Relaxed structures from a DFT study of a free-standing (-111) film of 6 cation layers cut from monoclinic (P21/c) HfO2; 2×1 cell, bare

They can include metastable forms, forms that only their symmetry keeps from distorting, and reference structures, such as a clean host or a free molecule. Many lattices were held, and may come from another functional. Learned potentials proposed many of the starting structures, and made any amorphous part.

A film (48 Hf and 96 O atoms), relaxed in r2SCAN+rVV10:
144
Lattice="13.3856 0 0 3.2212 6.5086 0 0 0 32.2" pbc="T T F"
O 8.47 4.321 7.008
O 15.163 4.321 7.008
O 5.513 3.472 7.447
O 12.206 3.472 7.447
O 0.288 0.129 7.563
O 6.981 0.129 7.563
O 3.371 2.304 7.919
O 10.063 2.304 7.919
Hf 3.532 4.415 7.898
Hf 10.225 4.415 7.898
Hf 5.358 1.529 8.168
Hf 12.05 1.529 8.168
O 7.213 6.451 8.183
O 13.906 6.451 8.183
Hf 7.118 4.397 8.439
Hf 13.811 4.397 8.439
Hf 2.067 0.82 8.457
Hf 8.76 0.82 8.457
O 7.306 2.261 8.949
O 13.999 2.261 8.949
O 5.124 5.347 9.158
O 11.817 5.347 9.158
O 2.349 4.502 9.501
O 9.042 4.502 9.501
O 5.111 1.826 10.128
O 11.804 1.826 10.128
O 2.35 1.099 10.507
O 9.042 1.099 10.507
O 6.859 4.184 10.736
O 13.551 4.184 10.736
Hf 7.063 2.02 11.05
Hf 13.756 2.02 11.05
O 3.404 6.486 11.177
O 10.097 6.486 11.177
Hf 5.348 5.558 11.28
Hf 12.04 5.558 11.28
Hf 8.802 4.925 11.48
Hf 15.495 4.925 11.48
O 4.052 4.022 11.622
O 10.744 4.022 11.622
Hf 3.841 2.004 11.754
Hf 10.533 2.004 11.754
O 7.304 6.339 12.042
O 13.997 6.339 12.042
O 1.882 2.899 12.261
O 8.574 2.899 12.261
O 5.767 2.122 12.623
O 12.46 2.122 12.623
O 5.136 6.009 13.29
O 11.829 6.009 13.29
O 9.038 5.195 13.663
O 15.731 5.195 13.663
O 3.608 1.781 13.883
O 10.301 1.781 13.883
Hf 7.065 6.102 14.18
Hf 13.758 6.102 14.18
O 6.868 4.075 14.301
O 13.561 4.075 14.301
Hf 2.112 3.194 14.449
Hf 8.805 3.194 14.449
Hf 5.576 2.522 14.625
Hf 12.269 2.522 14.624
O 0.821 1.637 14.76
O 7.514 1.637 14.76
Hf 3.848 6.115 14.868
Hf 10.541 6.115 14.868
O 4.082 3.933 15.186
O 10.775 3.933 15.185
O 5.344 0.516 15.393
O 12.037 0.516 15.393
O 5.782 6.21 15.768
O 12.475 6.21 15.768
O 1.909 3.621 16.432
O 8.602 3.621 16.432
O 5.819 2.807 16.807
O 12.512 2.807 16.807
O 3.61 5.898 17.014
O 10.302 5.898 17.014
Hf 3.843 3.716 17.332
Hf 10.536 3.716 17.332
O 3.648 1.686 17.441
O 10.341 1.686 17.441
Hf 5.587 0.8 17.576
Hf 12.28 0.8 17.576
Hf 2.358 0.128 17.751
Hf 9.051 0.128 17.751
O 7.516 5.756 17.899
O 14.209 5.756 17.9
Hf 7.319 3.729 18.021
Hf 14.012 3.729 18.021
O 0.862 1.541 18.317
O 7.555 1.541 18.317
O 5.346 4.636 18.538
O 12.039 4.636 18.538
O 2.555 3.822 18.91
O 9.248 3.822 18.91
O 5.396 1.201 19.577
O 12.089 1.201 19.577
O 2.589 0.423 19.939
O 9.281 0.423 19.939
O 7.081 3.492 20.158
O 13.773 3.492 20.159
Hf 7.322 1.318 20.446
Hf 14.015 1.318 20.446
O 3.64 5.809 20.578
O 10.332 5.809 20.578
Hf 5.582 4.906 20.72
Hf 12.275 4.906 20.72
Hf 2.344 4.273 20.921
Hf 9.037 4.273 20.921
O 4.287 3.345 21.024
O 10.98 3.345 21.024
Hf 4.1 1.302 21.15
Hf 10.793 1.302 21.15
O 7.526 5.647 21.464
O 14.218 5.647 21.464
O 2.121 2.223 21.693
O 8.814 2.223 21.693
O 6.052 1.496 22.072
O 12.745 1.496 22.072
O 5.343 5.329 22.699
O 12.035 5.329 22.699
O 2.567 4.484 23.042
O 9.26 4.484 23.042
O 3.857 1.061 23.251
O 10.55 1.061 23.251
Hf 2.404 2.502 23.743
Hf 9.096 2.502 23.743
Hf 7.266 5.434 23.762
Hf 13.959 5.434 23.762
Hf 5.806 1.794 24.032
Hf 12.498 1.794 24.032
O 7.171 3.38 24.018
O 13.864 3.38 24.018
O 1.1 1.018 24.282
O 7.792 1.018 24.282
Hf 4.159 5.417 24.302
Hf 10.852 5.417 24.302
O 4.182 3.193 24.637
O 10.875 3.193 24.637
O 8.871 6.359 24.754
O 15.564 6.359 24.754
O 5.914 5.51 25.192
O 12.607 5.51 25.192
